Relaxed structures from a DFT study of Rh(acac)3 adsorbed on Rh(111) precovered with 1.3 acac per nm²

They can include metastable forms and reference structures, such as a clean host or a free molecule. Learned potentials proposed many of the starting structures, and made any amorphous part.

A slab (C25H35O10Rh101), relaxed in rev-vdW-DF2 with the first 50 atoms held:
171
Lattice="13.4753 0 0 -6.7377 11.67 0 0 0 27.5" pbc="T T F"
Rh 0 1.556 6
Rh 2.695 1.556 6
Rh 5.39 1.556 6
Rh 8.085 1.556 6
Rh 10.78 1.556 6
Rh -1.347 3.89 6
Rh 1.348 3.89 6
Rh 4.043 3.89 6
Rh 6.738 3.89 6
Rh 9.433 3.89 6
Rh -2.695 6.224 6
Rh 0 6.224 6
Rh 2.695 6.224 6
Rh 5.39 6.224 6
Rh 8.085 6.224 6
Rh -4.043 8.558 6
Rh -1.347 8.558 6
Rh 1.348 8.558 6
Rh 4.043 8.558 6
Rh 6.738 8.558 6
Rh -5.39 10.892 6
Rh -2.695 10.892 6
Rh 0 10.892 6
Rh 2.695 10.892 6
Rh 5.39 10.892 6
Rh 1.348 0.778 8.2
Rh 4.043 0.778 8.2
Rh 6.738 0.778 8.2
Rh 9.433 0.778 8.2
Rh 12.128 0.778 8.2
Rh 0 3.112 8.2
Rh 2.695 3.112 8.2
Rh 5.39 3.112 8.2
Rh 8.085 3.112 8.2
Rh 10.78 3.112 8.2
Rh -1.347 5.446 8.2
Rh 1.348 5.446 8.2
Rh 4.043 5.446 8.2
Rh 6.738 5.446 8.2
Rh 9.433 5.446 8.2
Rh -2.695 7.78 8.2
Rh 0 7.78 8.2
Rh 2.695 7.78 8.2
Rh 5.39 7.78 8.2
Rh 8.085 7.78 8.2
Rh -4.043 10.114 8.2
Rh -1.347 10.114 8.2
Rh 1.348 10.114 8.2
Rh 4.043 10.114 8.2
Rh 6.738 10.114 8.2
Rh 8.09 0.012 10.342
Rh 2.69 4.674 10.345
Rh -1.343 6.997 10.345
Rh 0.014 9.339 10.34
Rh 5.402 0.005 10.367
Rh -1.348 2.34 10.36
Rh 1.368 2.322 10.379
Rh 4.042 2.334 10.364
Rh 9.418 2.346 10.387
Rh 6.751 2.355 10.431
Rh -2.689 4.669 10.37
Rh -0.013 4.658 10.369
Rh 5.394 4.673 10.377
Rh 8.084 4.684 10.39
Rh -4.035 7.004 10.358
Rh 1.349 7.017 10.369
Rh 4.059 7.012 10.398
Rh 6.733 7.004 10.369
Rh -2.696 9.344 10.359
Rh 2.699 9.333 10.354
Rh 5.384 9.318 10.395
Rh 8.072 9.337 10.403
Rh -6.729 11.654 10.373
Rh -4.032 11.668 10.387
Rh 4.037 11.659 10.374
Rh -0.032 1.596 12.505
Rh 5.39 1.575 12.52
Rh 10.817 1.563 12.499
Rh 1.317 3.895 12.52
Rh 3.985 3.867 12.503
Rh 9.428 3.886 12.526
Rh 0.018 6.228 12.514
Rh 2.673 6.194 12.507
Rh 8.141 6.247 12.498
Rh -4.014 8.569 12.494
Rh -1.314 8.553 12.489
Rh -0.017 10.885 12.495
Rh 5.416 10.886 12.517
Rh 8.098 1.542 12.623
Rh 6.735 3.896 12.616
Rh -2.65 6.295 12.599
Rh 1.363 8.524 12.622
Rh 4.024 8.561 12.585
Rh -5.393 10.898 12.597
Rh -2.665 10.862 12.561
Rh 2.723 10.942 12.578
Rh 2.687 1.554 12.745
Rh -1.416 3.914 12.749
Rh 5.345 6.18 12.688
Rh 6.761 8.502 12.684
C 1.621 10.27 14.417
O 9.727 4.105 14.523
O 8.187 6.778 14.503
O 8.447 0.996 14.582
C -2.377 4.432 14.632
C 7.042 7.583 14.63
O 3.414 8.639 14.564
C 2.097 8.887 14.639
H 0.532 10.417 14.596
O -2.224 10.973 14.634
O -5.098 11.259 14.601
C 2.388 11.511 14.631
C 1.949 0.864 14.729
O 6.626 4.457 14.708
C 5.612 5.399 14.713
C -2.153 5.913 14.659
H -1.071 6.175 14.656
C 5.793 6.825 14.699
C 3.323 1.362 14.816
H 3.956 4.013 14.826
H -0.081 1.565 14.906
C 4.44 0.487 15.094
H 4.946 7.393 15.092
H 11.036 0.647 15.187
H -1.659 8.466 15.205
H 3.401 2.333 15.302
C 0.894 1.696 15.413
H 1.148 2.764 15.426
C 4.365 4.878 15.381
H 3.584 5.649 15.43
H 1.519 6.969 15.447
H -5.35 9.278 15.42
H 4.123 10.563 15.522
C 3.605 11.53 15.524
H 6.464 1.028 15.564
C 7.22 8.7 15.632
H 6.364 9.391 15.599
H 11.58 2.587 15.666
Rh 8.34 5.115 15.687
C -2.771 6.686 15.722
C 1.386 8.039 15.671
H 0.316 8.265 15.714
C -1.749 3.667 15.78
H -0.677 3.892 15.852
C -2.306 8.083 16.006
C 5.492 0.913 16.08
H -3.181 8.744 16.085
H 0.774 1.328 16.45
H 4.618 4.53 16.401
O 9.826 6.225 16.52
H 10.025 0.112 16.552
H 5.246 1.861 16.576
H 7.292 8.261 16.641
H -2.242 3.979 16.719
H 1.831 8.248 16.663
H 5.611 0.116 16.833
O 8.549 3.444 16.789
O 7.087 5.975 17.014
H -1.776 8.114 16.973
H 8.069 1.077 17.657
C 7.864 3.196 17.836
C 6.629 5.364 18.046
H 4.896 6.616 18.206
C 8.14 1.843 18.442
C 6.933 4.058 18.448
H 9.171 1.822 18.827
C 5.676 6.201 18.862
H 7.449 1.606 19.259
H 6.437 3.691 19.345
H 6.221 7.053 19.295
H 5.21 5.626 19.671

A slab (C25H35O10Rh101), relaxed in rev-vdW-DF2 with the first 50 atoms held:
171
Lattice="13.4753 0 0 -6.7377 11.67 0 0 0 27.5" pbc="T T F"
Rh 0 1.556 6
Rh 2.695 1.556 6
Rh 5.39 1.556 6
Rh 8.085 1.556 6
Rh 10.78 1.556 6
Rh -1.347 3.89 6
Rh 1.348 3.89 6
Rh 4.043 3.89 6
Rh 6.738 3.89 6
Rh 9.433 3.89 6
Rh -2.695 6.224 6
Rh 0 6.224 6
Rh 2.695 6.224 6
Rh 5.39 6.224 6
Rh 8.085 6.224 6
Rh -4.043 8.558 6
Rh -1.347 8.558 6
Rh 1.348 8.558 6
Rh 4.043 8.558 6
Rh 6.738 8.558 6
Rh -5.39 10.892 6
Rh -2.695 10.892 6
Rh 0 10.892 6
Rh 2.695 10.892 6
Rh 5.39 10.892 6
Rh 1.348 0.778 8.2
Rh 4.043 0.778 8.2
Rh 6.738 0.778 8.2
Rh 9.433 0.778 8.2
Rh 12.128 0.778 8.2
Rh 0 3.112 8.2
Rh 2.695 3.112 8.2
Rh 5.39 3.112 8.2
Rh 8.085 3.112 8.2
Rh 10.78 3.112 8.2
Rh -1.347 5.446 8.2
Rh 1.348 5.446 8.2
Rh 4.043 5.446 8.2
Rh 6.738 5.446 8.2
Rh 9.433 5.446 8.2
Rh -2.695 7.78 8.2
Rh 0 7.78 8.2
Rh 2.695 7.78 8.2
Rh 5.39 7.78 8.2
Rh 8.085 7.78 8.2
Rh -4.043 10.114 8.2
Rh -1.347 10.114 8.2
Rh 1.348 10.114 8.2
Rh 4.043 10.114 8.2
Rh 6.738 10.114 8.2
Rh 8.077 0.003 10.331
Rh 0.014 9.323 10.342
Rh 5.382 0.011 10.371
Rh 10.782 0.022 10.421
Rh -1.349 2.335 10.35
Rh 1.36 2.326 10.35
Rh 4.06 2.341 10.403
Rh 6.728 2.338 10.415
Rh 9.422 2.334 10.359
Rh -2.69 4.668 10.358
Rh 0.009 4.675 10.359
Rh 2.713 4.663 10.378
Rh 5.394 4.664 10.365
Rh 8.087 4.656 10.406
Rh -4.018 6.987 10.374
Rh -1.336 6.989 10.376
Rh 1.37 6.978 10.413
Rh 4.059 7 10.384
Rh 6.755 7.015 10.366
Rh -5.383 9.333 10.357
Rh -2.684 9.336 10.361
Rh 5.402 9.341 10.365
Rh 2.71 9.352 10.385
Rh -4.028 11.659 10.38
Rh 6.728 11.659 10.362
Rh -0.001 1.527 12.515
Rh 2.687 1.553 12.52
Rh 8.068 1.556 12.521
Rh 1.322 3.844 12.498
Rh 9.386 3.87 12.541
Rh 8.128 6.246 12.501
Rh 5.439 6.294 12.494
Rh -4.017 8.547 12.509
Rh -1.348 8.545 12.503
Rh 1.336 8.552 12.504
Rh 4.017 8.579 12.514
Rh -0.037 10.837 12.532
Rh -5.379 10.912 12.51
Rh 10.793 1.593 12.574
Rh -1.313 3.875 12.556
Rh 0.02 6.205 12.591
Rh 2.716 6.238 12.602
Rh 6.82 8.596 12.633
Rh -2.704 10.868 12.606
Rh 2.628 10.919 12.566
Rh 5.398 1.51 12.689
Rh 4.005 3.881 12.704
Rh 6.692 3.966 12.67
Rh -2.678 6.202 12.698
Rh 5.349 10.858 12.665
O 8.348 0.429 14.279
O 10.281 3.082 14.269
C -2.08 3.871 14.501
O 5.958 6.107 14.489
O 4.322 8.797 14.511
C 0.404 11.448 14.464
C 6.086 4.709 14.614
C 5.22 9.883 14.585
H 7.344 10.308 14.637
C 6 0.767 14.67
C 4.793 4.016 14.71
C 3.47 4.587 14.712
C -2.438 5.33 14.667
O 3.19 5.938 14.693
O -0.207 6.236 14.68
C 6.644 9.443 14.655
O -2.628 10.952 14.719
H 1.391 4.083 14.891
H 4.848 3.021 15.147
C -1.432 6.283 15.066
C 4.767 0.243 15.229
H 6.376 1.64 15.224
H -0.782 2.296 15.235
H 10.073 5.463 15.179
H 1.368 9.648 15.198
H 2.494 2.736 15.31
C 2.351 3.823 15.371
H 8.083 4.94 15.351
H 3.748 11.266 15.394
H 7.483 3.284 15.512
H -0.388 9.732 15.523
C 0.536 10.319 15.466
H 12.186 0.086 15.643
C -1.198 3.258 15.572
C 7.192 4.341 15.586
H 8.898 7.54 15.614
H -2.069 8.274 15.573
C 4.76 10.9 15.615
Rh 4.605 7.096 15.671
C 7.064 8.573 15.732
H -4.368 9.307 15.651
H -0.377 3.93 15.842
C -1.754 7.349 16.084
C 8.522 8.473 16.065
H 2.27 4.139 16.43
H 11.656 3.074 16.468
O 6.28 7.909 16.485
H 0.756 10.751 16.462
H 3.159 0.713 16.59
C 4.257 0.754 16.552
H 6.873 4.572 16.617
H -0.837 7.57 16.648
H 4.751 10.414 16.611
H 4.613 1.768 16.776
H -2.554 7.04 16.769
O 3.252 8.096 16.786
O 4.789 5.589 17.003
H -4.821 8.401 17.154
H 4.649 0.087 17.34
C 2.797 7.66 17.896
H 0.874 8.598 17.881
C 4.117 5.538 18.095
H 3.966 3.426 18.42
C 3.174 6.47 18.545
C 1.76 8.552 18.532
H 2.154 9.575 18.611
C 4.398 4.307 18.922
H 5.483 4.146 18.992
H 2.692 6.257 19.498
H 1.46 8.195 19.524
H 3.97 4.381 19.928

A slab (C25H35O10Rh101), relaxed in rev-vdW-DF2 with the first 50 atoms held:
171
Lattice="13.4753 0 0 -6.7377 11.67 0 0 0 27.5" pbc="T T F"
Rh 0 1.556 6
Rh 2.695 1.556 6
Rh 5.39 1.556 6
Rh 8.085 1.556 6
Rh 10.78 1.556 6
Rh -1.347 3.89 6
Rh 1.348 3.89 6
Rh 4.043 3.89 6
Rh 6.738 3.89 6
Rh 9.433 3.89 6
Rh -2.695 6.224 6
Rh 0 6.224 6
Rh 2.695 6.224 6
Rh 5.39 6.224 6
Rh 8.085 6.224 6
Rh -4.043 8.558 6
Rh -1.347 8.558 6
Rh 1.348 8.558 6
Rh 4.043 8.558 6
Rh 6.738 8.558 6
Rh -5.39 10.892 6
Rh -2.695 10.892 6
Rh 0 10.892 6
Rh 2.695 10.892 6
Rh 5.39 10.892 6
Rh 1.348 0.778 8.2
Rh 4.043 0.778 8.2
Rh 6.738 0.778 8.2
Rh 9.433 0.778 8.2
Rh 12.128 0.778 8.2
Rh 0 3.112 8.2
Rh 2.695 3.112 8.2
Rh 5.39 3.112 8.2
Rh 8.085 3.112 8.2
Rh 10.78 3.112 8.2
Rh -1.347 5.446 8.2
Rh 1.348 5.446 8.2
Rh 4.043 5.446 8.2
Rh 6.738 5.446 8.2
Rh 9.433 5.446 8.2
Rh -2.695 7.78 8.2
Rh 0 7.78 8.2
Rh 2.695 7.78 8.2
Rh 5.39 7.78 8.2
Rh 8.085 7.78 8.2
Rh -4.043 10.114 8.2
Rh -1.347 10.114 8.2
Rh 1.348 10.114 8.2
Rh 4.043 10.114 8.2
Rh 6.738 10.114 8.2
Rh 10.782 0.003 10.347
Rh 2.69 4.664 10.348
Rh 2.694 9.328 10.345
Rh 5.412 -0.001 10.419
Rh 8.088 0.001 10.386
Rh -1.336 2.345 10.371
Rh 1.353 2.323 10.36
Rh 4.052 2.321 10.371
Rh 6.726 2.36 10.417
Rh 9.43 2.354 10.363
Rh -2.689 4.683 10.366
Rh -0.014 4.664 10.363
Rh 5.39 4.676 10.375
Rh 8.081 4.69 10.389
Rh -4.032 7.017 10.363
Rh -1.346 7.012 10.357
Rh 1.342 7.005 10.354
Rh 4.057 7.004 10.376
Rh 6.735 7.009 10.365
Rh 0.005 9.343 10.353
Rh 5.391 9.337 10.392
Rh 8.075 9.346 10.403
Rh -2.695 9.36 10.372
Rh -4.034 11.668 10.365
Rh 6.725 11.654 10.389
Rh -0.024 1.583 12.525
Rh 8.092 1.568 12.513
Rh 10.777 1.578 12.487
Rh 1.309 3.89 12.517
Rh 3.975 3.866 12.508
Rh 9.424 3.881 12.526
Rh 0.019 6.233 12.51
Rh 2.669 6.207 12.503
Rh 8.147 6.251 12.499
Rh 4.035 8.518 12.519
Rh -4.015 8.595 12.502
Rh -1.337 8.574 12.505
Rh 2.672 1.562 12.62
Rh 5.396 1.579 12.6
Rh 6.748 3.908 12.603
Rh -2.649 6.302 12.622
Rh 1.343 8.536 12.592
Rh -5.43 10.891 12.556
Rh -2.688 10.911 12.638
Rh 0.035 10.864 12.631
Rh 2.716 10.921 12.574
Rh 5.376 10.901 12.593
Rh -1.416 3.915 12.707
Rh 5.336 6.179 12.699
Rh 6.757 8.487 12.667
O 1.282 0.011 14.432
C 2.825 9.764 14.388
O 9.757 4.056 14.539
O 8.184 6.787 14.505
H 3.579 8.942 14.513
C 2.419 0.727 14.572
C -2.343 4.379 14.609
C 7.033 7.59 14.62
C 1.432 9.312 14.622
O 0.441 10.216 14.614
O 4.761 11.148 14.566
C -3.077 11.493 14.64
O 5.436 1.427 14.7
O 6.659 4.465 14.687
C 5.624 5.384 14.701
C -2.112 5.856 14.681
H -1.029 6.109 14.654
C 5.787 6.818 14.706
C 3.436 11.065 14.658
H 4.093 3.87 14.852
C 4.822 0.472 15.248
H 9.717 1.446 15.192
H 4.951 7.367 15.153
H -3.35 10.565 15.167
H -1.646 8.448 15.266
H -5.369 9.327 15.318
H 1.452 2.496 15.35
H 11.786 2.457 15.419
C 4.403 4.8 15.366
H 3.553 5.496 15.362
C 9.502 0.42 15.531
H 0.369 7.609 15.461
H 6.354 9.433 15.546
H 8.415 0.274 15.551
C 2.254 1.8 15.636
C -1.626 3.53 15.649
H 2.139 7.49 15.563
C 1.287 8.182 15.627
C 7.213 8.746 15.582
H -0.564 3.814 15.702
Rh 8.358 5.112 15.682
H 3.177 2.364 15.808
C -2.713 6.62 15.755
C -2.2 7.99 16.099
H 4.659 4.517 16.405
H -3.056 8.625 16.368
O 9.854 6.18 16.532
H -0.84 10.799 16.459
C 5.29 0.04 16.604
H 9.914 0.319 16.552
H 1.958 1.305 16.581
H -2.094 3.707 16.637
H 7.328 8.347 16.605
H 1.256 8.611 16.648
O 8.566 3.46 16.825
H 5.923 0.818 17.049
O 7.111 6.015 16.98
H -1.541 7.931 16.982
H -2.293 11.466 17.264
C 7.952 3.294 17.933
H 8.096 1.153 17.954
C 6.703 5.463 18.063
H 4.88 6.577 18.227
C 7.055 4.194 18.538
C 8.275 1.997 18.634
H 9.346 1.982 18.89
C 5.75 6.326 18.853
H 6.245 7.273 19.113
H 7.685 1.866 19.548
H 6.615 3.887 19.485
H 5.408 5.832 19.769

A slab (C25H35O10Rh101), relaxed in rev-vdW-DF2 with the first 50 atoms held:
171
Lattice="13.4753 0 0 -6.7377 11.67 0 0 0 27.5" pbc="T T F"
Rh 0 1.556 6
Rh 2.695 1.556 6
Rh 5.39 1.556 6
Rh 8.085 1.556 6
Rh 10.78 1.556 6
Rh -1.347 3.89 6
Rh 1.348 3.89 6
Rh 4.043 3.89 6
Rh 6.738 3.89 6
Rh 9.433 3.89 6
Rh -2.695 6.224 6
Rh 0 6.224 6
Rh 2.695 6.224 6
Rh 5.39 6.224 6
Rh 8.085 6.224 6
Rh -4.043 8.558 6
Rh -1.347 8.558 6
Rh 1.348 8.558 6
Rh 4.043 8.558 6
Rh 6.738 8.558 6
Rh -5.39 10.892 6
Rh -2.695 10.892 6
Rh 0 10.892 6
Rh 2.695 10.892 6
Rh 5.39 10.892 6
Rh 1.348 0.778 8.2
Rh 4.043 0.778 8.2
Rh 6.738 0.778 8.2
Rh 9.433 0.778 8.2
Rh 12.128 0.778 8.2
Rh 0 3.112 8.2
Rh 2.695 3.112 8.2
Rh 5.39 3.112 8.2
Rh 8.085 3.112 8.2
Rh 10.78 3.112 8.2
Rh -1.347 5.446 8.2
Rh 1.348 5.446 8.2
Rh 4.043 5.446 8.2
Rh 6.738 5.446 8.2
Rh 9.433 5.446 8.2
Rh -2.695 7.78 8.2
Rh 0 7.78 8.2
Rh 2.695 7.78 8.2
Rh 5.39 7.78 8.2
Rh 8.085 7.78 8.2
Rh -4.043 10.114 8.2
Rh -1.347 10.114 8.2
Rh 1.348 10.114 8.2
Rh 4.043 10.114 8.2
Rh 6.738 10.114 8.2
Rh 10.789 0.004 10.349
Rh 2.687 4.666 10.346
Rh 2.699 9.328 10.346
Rh 2.705 -0.001 10.39
Rh 8.098 0.001 10.381
Rh -1.343 2.346 10.358
Rh 1.36 2.321 10.376
Rh 4.035 2.326 10.37
Rh 6.73 2.364 10.394
Rh 9.431 2.356 10.363
Rh -2.69 4.677 10.368
Rh -0.014 4.658 10.366
Rh 5.386 4.677 10.373
Rh 8.079 4.689 10.387
Rh -4.037 7.007 10.36
Rh -1.342 7.002 10.35
Rh 1.344 7.005 10.353
Rh 4.059 7.005 10.375
Rh 6.733 7.008 10.367
Rh -2.694 9.345 10.36
Rh 0.01 9.339 10.351
Rh 5.395 9.339 10.39
Rh 8.074 9.341 10.401
Rh -1.323 11.662 10.405
Rh 6.734 11.654 10.404
Rh -0.038 1.614 12.504
Rh 5.404 1.572 12.524
Rh 8.078 1.567 12.515
Rh 10.78 1.585 12.488
Rh 1.315 3.901 12.52
Rh 3.985 3.863 12.506
Rh 9.413 3.879 12.526
Rh 0.02 6.229 12.51
Rh 2.67 6.211 12.504
Rh 8.134 6.245 12.499
Rh 4.042 8.521 12.518
Rh -4.018 8.569 12.494
Rh -1.324 8.556 12.492
Rh 6.728 3.889 12.617
Rh -2.655 6.297 12.604
Rh 1.352 8.534 12.593
Rh -5.39 10.894 12.585
Rh -2.664 10.867 12.564
Rh 0.057 10.878 12.624
Rh 2.731 10.925 12.576
Rh 5.397 10.903 12.6
Rh 2.681 1.559 12.734
Rh 5.332 6.175 12.697
Rh 6.76 8.493 12.678
Rh -1.433 3.92 12.753
C 2.839 9.765 14.39
O 9.696 4.092 14.535
O 8.157 6.773 14.505
H 3.586 8.94 14.519
C -2.406 4.426 14.64
C 7.017 7.589 14.627
C 1.441 9.329 14.625
O 0.457 10.235 14.594
O -2.382 10.94 14.645
O 4.781 11.141 14.575
O -5.173 11.257 14.588
C 1.864 0.86 14.727
O 6.6 4.461 14.715
C 5.582 5.4 14.712
C -2.184 5.907 14.668
H -1.1 6.16 14.661
C 5.764 6.831 14.698
C 3.455 11.065 14.66
C 3.233 1.359 14.816
H -0.183 1.514 14.889
H 3.966 3.977 14.861
C 4.326 0.452 15.099
H 4.934 7.393 15.138
H 9.733 1.447 15.183
H 3.32 2.326 15.312
H -1.63 8.462 15.271
C 0.791 1.686 15.384
H 1.029 2.757 15.38
C 4.344 4.869 15.392
H 3.535 5.612 15.41
H -5.342 9.252 15.422
C 9.525 0.423 15.532
H 0.339 7.662 15.485
H 8.439 0.273 15.558
H 2.109 7.503 15.586
C 1.272 8.214 15.642
C 7.2 8.713 15.62
H 6.378 9.441 15.553
H 11.607 2.575 15.65
Rh 8.308 5.119 15.696
C -2.791 6.682 15.736
H 5.816 1.836 15.797
C -1.772 3.659 15.784
H -0.711 3.924 15.88
C -2.308 8.068 16.04
C 5.371 0.871 16.099
H -3.176 8.739 16.109
H 6.149 0.1 16.151
H 0.673 1.333 16.427
H 4.601 4.561 16.423
O 9.799 6.222 16.529
H 9.939 0.329 16.553
H 7.236 8.286 16.636
H 11.183 3.938 16.719
H 1.249 8.658 16.656
O 8.497 3.449 16.821
O 7.059 6.005 17.008
H -1.802 8.08 17.021
H 4.907 1.019 17.09
H 7.777 1.122 17.921
C 7.872 3.263 17.921
C 6.655 5.447 18.089
H 4.844 6.576 18.285
C 6.994 4.167 18.546
C 8.141 1.93 18.573
H 9.226 1.789 18.685
C 5.72 6.311 18.898
H 6.226 7.252 19.159
H 6.552 3.851 19.489
H 7.658 1.847 19.553
H 5.384 5.813 19.814
